Relaxed structures: P4/mmm Ba2Nb5O9(001) on I4/mmm K2MgH4(001)

5 cells of Ba2Nb5O9(001) on 5 of K2MgH4(001), with [1-20] along [2-10]; the film is strained by −4.4% and −4.4% in the plane and +3.1% along its normal. The learned potential PET-MAD placed the film on the substrate, for up to three pairs of terminations. DFT then relaxed up to 6 Å on each side of the interface, with the rest of the substrate held and the rest of the film rigid, and the same atoms of each slab alone.

The interface (10 Ba, 60 H, 30 K, 15 Mg, 25 Nb and 45 O atoms), relaxed in r2SCAN+rVV10:
185
Lattice="3.9862 7.9723 0 -7.9723 3.9862 0 0 0 44.8" pbc="T T F"
K -1.996 1.988 7.116
H -3.993 3.982 7.08
H -0.007 3.982 7.08
K -5.982 5.974 7.116
K -1.996 5.974 7.116
K 1.99 5.974 7.116
H -3.993 7.968 7.08
H -0.007 7.968 7.08
H 3.979 7.968 7.08
K -1.996 9.96 7.116
Mg -0.001 0 9.054
H -3.983 1.993 9.073
H 0.003 1.993 9.073
H -5.982 3.99 9.069
Mg -3.987 3.986 9.054
H -1.995 3.99 9.069
Mg -0.001 3.986 9.054
H 1.991 3.99 9.069
H -3.983 5.979 9.073
H 0.003 5.98 9.073
Mg -3.987 7.973 9.054
H -1.995 7.976 9.069
Mg -0.001 7.973 9.054
H 1.991 7.976 9.069
H -3.983 9.966 9.073
K -1.999 1.989 10.99
K -5.986 5.975 10.99
K -1.999 5.975 10.99
K 1.987 5.975 10.99
K -1.999 9.961 10.99
H -3.989 3.985 11.057
H -0.003 3.985 11.057
H -3.989 7.971 11.057
H -0.003 7.971 11.057
H 3.983 7.971 11.057
K 0 0 13.81
H -1.993 1.993 13.76
K -3.986 3.986 13.81
K 0 3.986 13.81
H -5.979 5.979 13.76
H -1.993 5.979 13.76
H 1.993 5.979 13.76
K -3.986 7.972 13.81
K 0 7.972 13.81
H -1.993 9.965 13.76
H -3.986 1.993 15.759
Mg -1.993 1.993 15.759
H 0 1.993 15.759
H -5.979 3.986 15.759
H -1.993 3.986 15.759
H 1.993 3.986 15.759
Mg -5.979 5.979 15.759
H -3.986 5.979 15.759
Mg -1.993 5.979 15.759
H 0 5.979 15.759
Mg 1.993 5.979 15.759
H -1.993 7.972 15.759
H 1.993 7.972 15.759
H -3.986 9.965 15.759
Mg -1.993 9.965 15.759
K 0 0 17.708
K -3.986 3.986 17.708
K 0 3.986 17.708
K -3.986 7.972 17.708
K 0 7.972 17.708
H -1.993 1.993 17.757
H -5.979 5.979 17.757
H -1.993 5.979 17.757
H 1.993 5.979 17.757
H -1.993 9.965 17.757
H -3.931 3.966 20.416
H -0.049 4.022 20.417
H 0.021 0.046 20.487
K -1.982 1.946 20.543
K -5.976 5.99 20.53
K -1.996 6.042 20.542
K 2.013 6.02 20.543
H -3.997 7.938 20.491
H 0.005 7.985 20.525
K -2.006 9.939 20.54
Mg -4.02 3.98 22.327
Mg 0.034 4.015 22.328
H -3.984 9.97 22.34
H -5.938 3.999 22.443
H -1.974 7.968 22.449
H 0 2.073 22.498
H 1.958 4.002 22.451
H -3.971 5.914 22.503
Mg -3.972 8.047 22.518
H 1.987 7.994 22.456
Mg -3.972 11.891 22.509
H -3.95 2.075 22.582
H -1.989 3.989 22.628
H -0.032 5.923 22.572
Mg -0.002 7.986 22.552
K -5.992 6.029 24.422
H -3.966 8.029 24.396
H -3.986 11.895 24.394
K -1.767 2.037 24.477
K -2.173 5.882 24.512
H 0.011 7.992 24.459
K 1.861 6.078 24.736
K -1.843 9.896 24.821
H 0.375 3.833 25.215
H -4.451 4.255 25.252
O -0.901 2.475 27.223
O -6.419 3.257 27.241
Nb 0.694 3.682 27.237
Nb -4.798 4.461 27.247
O 2.316 4.889 27.23
O -3.21 5.671 27.229
O -6.04 6.064 27.171
O -3.655 2.835 27.279
O -0.46 5.311 27.26
O 2.702 7.641 27.257
O -0.068 8.067 27.345
O -2.825 8.488 27.267
Nb -2.47 1.254 27.397
Nb -1.647 6.897 27.395
Nb -4.047 10.06 27.353
Nb -0.853 2.484 29.322
Nb -6.434 3.284 29.332
Nb 2.323 4.866 29.322
Nb -3.256 5.667 29.328
Nb -6.042 6.069 29.277
Nb -3.654 2.885 29.367
Nb -0.456 5.264 29.351
Nb 2.735 7.654 29.356
Nb -0.063 8.061 29.42
Nb -2.86 8.469 29.363
O 0.341 0.89 29.474
O -2.054 4.075 29.489
O 1.137 6.462 29.514
O -4.452 7.261 29.474
O -1.261 9.66 29.521
Nb -2.448 1.292 31.469
O -0.851 2.479 31.506
O -3.646 2.889 31.536
O -6.443 3.283 31.519
Nb 0.741 3.671 31.454
Nb -4.853 4.48 31.456
O 2.33 4.869 31.514
O -0.463 5.262 31.527
O -3.259 5.671 31.509
O -6.041 6.069 31.486
Nb -1.661 6.857 31.469
O 2.733 7.666 31.526
O -2.858 8.457 31.531
Nb -4.05 10.054 31.463
O -0.062 8.06 31.567
Ba 0.339 0.887 33.517
Ba -2.053 4.076 33.517
Ba 1.136 6.468 33.517
Ba -4.445 7.265 33.517
Ba -1.256 9.657 33.517
O -2.457 1.283 33.651
O 0.732 3.675 33.651
O -4.848 4.472 33.651
O -1.659 6.864 33.651
O -4.051 10.053 33.651
Nb -2.454 1.284 35.672
O -0.86 2.479 35.697
O -3.651 2.878 35.696
O -6.441 3.277 35.697
Nb 0.735 3.676 35.672
Nb -4.846 4.473 35.672
O 2.329 4.871 35.697
O -0.462 5.27 35.696
O -3.252 5.668 35.697
O -6.042 6.067 35.696
Nb -1.657 6.865 35.672
O 2.727 7.661 35.696
O -0.063 8.06 35.697
O -2.853 8.459 35.696
Nb -4.048 10.054 35.672
Ba 0.341 0.888 37.692
O -2.458 1.28 37.719
O 0.731 3.672 37.719
Ba -2.05 4.077 37.692
O -4.85 4.469 37.719
Ba 1.139 6.468 37.692
O -1.661 6.861 37.719
Ba -4.442 7.265 37.692
Ba -1.253 9.657 37.692
O -4.052 10.05 37.719

The strained slab of P4/mmm Ba2Nb5O9(001) alone (10 Ba, 25 Nb and 45 O atoms), relaxed in r2SCAN+rVV10:
80
Lattice="3.9862 7.9723 0 -7.9723 3.9862 0 0 0 24" pbc="T T F"
O -0.854 2.481 6.775
O -3.645 2.88 6.775
O -6.435 3.279 6.775
O 2.334 4.873 6.775
O -0.456 5.272 6.775
O -3.246 5.67 6.775
O -6.037 6.069 6.775
O 2.733 7.663 6.775
O -0.057 8.062 6.775
O -2.847 8.461 6.775
Nb -2.449 1.286 6.86
Nb 0.74 3.677 6.86
Nb -4.84 4.475 6.86
Nb -1.651 6.866 6.86
Nb -4.043 10.055 6.86
Nb -0.854 2.481 8.859
Nb -3.644 2.879 8.859
Nb -6.434 3.279 8.859
Nb 2.335 4.873 8.859
Nb -0.455 5.271 8.859
Nb -3.246 5.67 8.859
Nb -6.036 6.069 8.859
Nb 2.734 7.662 8.859
Nb -0.057 8.062 8.859
Nb -2.847 8.46 8.859
O 0.342 0.887 9.022
O -2.05 4.076 9.023
O 1.139 6.467 9.022
O -4.442 7.265 9.023
O -1.253 9.656 9.022
Nb -2.449 1.285 10.985
O -0.855 2.481 11.042
O -3.645 2.88 11.042
O -6.435 3.278 11.042
Nb 0.74 3.677 10.985
Nb -4.841 4.474 10.985
O 2.334 4.872 11.042
O -0.456 5.272 11.042
O -3.246 5.67 11.042
O -6.037 6.069 11.042
Nb -1.652 6.866 10.985
O 2.733 7.663 11.042
O -0.057 8.061 11.042
O -2.847 8.461 11.042
Nb -4.044 10.055 10.985
Ba 0.344 0.887 13.036
Ba -2.048 4.076 13.036
Ba 1.141 6.468 13.036
Ba -4.44 7.265 13.036
Ba -1.251 9.657 13.036
O -2.452 1.283 13.171
O 0.737 3.675 13.171
O -4.843 4.472 13.171
O -1.654 6.864 13.171
O -4.046 10.053 13.171
Nb -2.449 1.284 15.191
O -0.855 2.479 15.217
O -3.646 2.878 15.215
O -6.435 3.276 15.217
Nb 0.74 3.676 15.191
Nb -4.841 4.473 15.191
O 2.334 4.871 15.217
O -0.457 5.269 15.215
O -3.246 5.668 15.217
O -6.037 6.067 15.215
Nb -1.652 6.865 15.191
O 2.732 7.661 15.215
O -0.058 8.06 15.217
O -2.848 8.458 15.215
Nb -4.043 10.053 15.191
Ba 0.346 0.887 17.211
O -2.453 1.28 17.239
O 0.736 3.671 17.239
Ba -2.045 4.076 17.211
O -4.845 4.469 17.239
Ba 1.144 6.468 17.211
O -1.656 6.86 17.239
Ba -4.437 7.265 17.211
Ba -1.248 9.657 17.211
O -4.047 10.049 17.239

The interface (10 Ba, 60 H, 30 K, 15 Mg, 25 Nb and 45 O atoms), relaxed in r2SCAN+rVV10:
185
Lattice="3.9862 7.9723 0 -7.9723 3.9862 0 0 0 44.8" pbc="T T F"
H -3.993 3.982 7.03
H -0.007 3.982 7.03
H -3.993 7.968 7.03
H -0.007 7.968 7.03
H 3.979 7.968 7.03
K -1.996 1.988 7.066
K -5.982 5.974 7.066
K -1.996 5.974 7.066
K 1.99 5.974 7.066
K -1.996 9.96 7.066
Mg -0.001 0 9.004
H -3.983 1.993 9.024
H 0.003 1.993 9.024
H -5.982 3.99 9.02
Mg -3.987 3.986 9.004
H -1.995 3.99 9.02
Mg -0.001 3.986 9.004
H 1.991 3.99 9.02
H -3.983 5.979 9.024
H 0.003 5.98 9.024
Mg -3.987 7.973 9.004
H -1.995 7.976 9.02
Mg -0.001 7.973 9.004
H 1.991 7.976 9.02
H -3.983 9.966 9.024
K -1.999 1.989 10.94
K -5.986 5.975 10.94
K -1.999 5.975 10.94
K 1.987 5.975 10.94
K -1.999 9.961 10.94
H -3.989 3.985 11.008
H -0.003 3.985 11.008
H -3.989 7.971 11.008
H -0.003 7.971 11.008
H 3.983 7.971 11.008
H -1.993 1.993 13.71
H -5.979 5.979 13.71
H -1.993 5.979 13.71
H 1.993 5.979 13.71
H -1.993 9.965 13.71
K 0 0 13.76
K -3.986 3.986 13.76
K 0 3.986 13.76
K -3.986 7.972 13.76
K 0 7.972 13.76
H -3.986 1.993 15.709
Mg -1.993 1.993 15.709
H 0 1.993 15.709
H -5.979 3.986 15.709
H -1.993 3.986 15.709
H 1.993 3.986 15.709
Mg -5.979 5.979 15.709
H -3.986 5.979 15.709
Mg -1.993 5.979 15.709
H 0 5.979 15.709
Mg 1.993 5.979 15.709
H -1.993 7.972 15.709
H 1.993 7.972 15.709
H -3.986 9.965 15.709
Mg -1.993 9.965 15.709
K 0 0 17.658
H -1.993 1.993 17.707
K -3.986 3.986 17.658
K 0 3.986 17.658
H -5.979 5.979 17.707
H -1.993 5.979 17.707
H 1.993 5.979 17.707
K -3.986 7.972 17.658
K 0 7.972 17.658
H -1.993 9.965 17.707
H -0.001 0.008 20.417
H -3.982 4 20.418
H 0.002 3.994 20.407
H -3.983 7.976 20.417
H 0.009 7.979 20.418
K -1.988 9.974 20.446
K -1.995 1.994 20.453
K -5.968 5.983 20.451
K -1.997 5.992 20.453
K 1.999 5.994 20.452
H -3.975 2.016 22.381
H 0.019 2.003 22.422
H -5.991 4.003 22.389
Mg -4.016 3.977 22.405
H -1.989 3.98 22.423
Mg -0.001 3.998 22.364
H 1.997 4.011 22.42
H -3.982 5.987 22.407
H -0.012 5.988 22.422
Mg -3.941 7.994 22.403
H -1.976 7.975 22.383
Mg -0.012 8.02 22.407
H 1.999 7.98 22.407
H -3.99 9.96 22.39
Mg -3.969 11.93 22.401
K -1.854 1.974 24.296
K -2.013 5.865 24.301
K 1.881 5.996 24.279
K -5.962 6.113 24.27
H -4.087 3.999 24.398
H 0.003 4.001 24.412
H -3.869 7.961 24.399
H 0.014 8.096 24.394
K -1.996 9.988 24.438
H -3.999 11.863 24.402
O -0.482 1.334 27.329
O -2.787 4.528 27.334
O 0.395 6.829 27.34
O -5.263 7.638 27.335
O -2.03 10.059 27.284
Ba -3.271 1.656 27.392
Ba -0.036 4.08 27.361
Ba -5.58 4.838 27.398
Ba 3.19 6.525 27.392
Ba -2.477 7.313 27.387
O -4.421 3.287 29.327
O -7.214 3.689 29.327
O -4.027 6.078 29.346
O 1.953 8.071 29.346
O -0.838 8.466 29.33
O -3.63 8.869 29.33
Nb -0.443 1.304 29.368
O 1.153 2.484 29.365
O -1.64 2.892 29.366
Nb -2.819 4.488 29.368
O 1.56 5.278 29.371
O -1.233 5.684 29.372
Nb 0.361 6.864 29.368
Nb -5.232 7.67 29.368
Nb -2.033 10.062 29.378
O -0.442 1.288 31.399
O -2.837 4.486 31.4
O 0.362 6.881 31.401
O -5.216 7.668 31.4
O -2.033 10.064 31.395
Ba -3.226 1.693 31.524
Ba -0.04 4.085 31.523
Ba -5.621 4.884 31.524
Ba 3.146 6.476 31.524
Ba -2.431 7.271 31.524
O 1.156 2.491 33.505
O -1.634 2.889 33.504
O -4.425 3.288 33.505
O -7.214 3.686 33.504
O 1.555 5.28 33.504
O -1.236 5.68 33.505
O -4.025 6.078 33.504
O 1.953 8.071 33.505
O -0.836 8.469 33.504
O -3.628 8.868 33.505
Nb -0.438 1.294 33.584
Nb -2.83 4.483 33.584
Nb 0.359 6.874 33.584
Nb -5.221 7.672 33.584
Nb -2.032 10.063 33.584
O -3.228 1.692 35.523
O -0.039 4.083 35.523
O -5.62 4.88 35.523
O 3.15 6.475 35.523
O -2.431 7.272 35.523
Nb 1.158 2.49 35.694
Nb -1.629 2.884 35.692
Nb -4.423 3.288 35.694
Nb -7.21 3.681 35.692
Nb 1.56 5.276 35.692
Nb -1.234 5.68 35.694
Nb -4.021 6.073 35.692
Nb 1.955 8.071 35.694
Nb -0.832 8.464 35.692
Nb -3.625 8.868 35.694
Nb -0.435 1.301 37.697
Nb -2.827 4.49 37.697
Nb 0.362 6.881 37.697
Nb -5.219 7.679 37.697
Nb -2.03 10.07 37.697
O 1.156 2.495 37.799
O -1.633 2.892 37.8
O -4.424 3.292 37.799
O -7.214 3.689 37.8
O 1.556 5.283 37.8
O -1.235 5.684 37.799
O -4.025 6.081 37.8
O 1.954 8.075 37.799
O -0.836 8.472 37.8
O -3.627 8.873 37.799

The strained slab of P4/mmm Ba2Nb5O9(001) alone (10 Ba, 25 Nb and 45 O atoms), relaxed in r2SCAN+rVV10:
80
Lattice="3.9862 7.9723 0 -7.9723 3.9862 0 0 0 24" pbc="T T F"
O -0.439 1.293 6.812
Ba -3.227 1.693 6.751
Ba -0.038 4.084 6.752
O -2.83 4.481 6.812
Ba -5.618 4.881 6.751
Ba 3.151 6.476 6.752
O 0.359 6.873 6.812
Ba -2.43 7.274 6.751
O -5.222 7.67 6.812
O -2.033 10.062 6.812
Nb -0.438 1.293 8.805
O 1.157 2.489 8.791
O -1.634 2.888 8.791
O -4.424 3.286 8.791
O -7.214 3.685 8.791
Nb -2.829 4.482 8.805
O 1.555 5.279 8.791
O -1.235 5.678 8.791
O -4.025 6.077 8.791
Nb 0.36 6.874 8.805
Nb -5.221 7.671 8.805
O 1.954 8.07 8.791
O -0.836 8.468 8.791
O -3.627 8.867 8.791
Nb -2.032 10.063 8.805
O -0.438 1.293 10.836
O -2.83 4.482 10.836
O 0.359 6.873 10.836
O -5.222 7.671 10.836
O -2.033 10.063 10.836
Ba -3.228 1.691 10.949
Ba -0.039 4.083 10.949
Ba -5.62 4.88 10.949
Ba 3.15 6.475 10.949
Ba -2.431 7.272 10.949
O 1.156 2.489 12.947
O -1.633 2.887 12.946
O -4.425 3.287 12.947
O -7.214 3.685 12.946
O 1.556 5.279 12.946
O -1.236 5.678 12.947
O -4.025 6.076 12.946
O 1.953 8.07 12.947
O -0.836 8.468 12.946
O -3.627 8.867 12.947
Nb -0.437 1.292 13.025
Nb -2.829 4.481 13.025
Nb 0.36 6.873 13.025
Nb -5.221 7.67 13.025
Nb -2.032 10.062 13.025
O -3.227 1.69 14.965
O -0.038 4.082 14.965
O -5.619 4.879 14.965
O 3.151 6.474 14.965
O -2.43 7.271 14.965
Nb 1.159 2.489 15.135
Nb -1.629 2.883 15.134
Nb -4.422 3.287 15.135
Nb -7.21 3.68 15.134
Nb 1.56 5.274 15.134
Nb -1.233 5.678 15.135
Nb -4.021 6.072 15.134
Nb 1.956 8.07 15.135
Nb -0.832 8.463 15.134
Nb -3.625 8.867 15.135
Nb -0.435 1.3 17.138
Nb -2.827 4.488 17.138
Nb 0.362 6.88 17.138
Nb -5.218 7.677 17.138
Nb -2.029 10.069 17.138
O 1.157 2.494 17.241
O -1.633 2.891 17.242
O -4.424 3.291 17.241
O -7.213 3.688 17.242
O 1.556 5.282 17.242
O -1.235 5.683 17.241
O -4.024 6.08 17.242
O 1.954 8.074 17.241
O -0.836 8.471 17.242
O -3.627 8.871 17.241
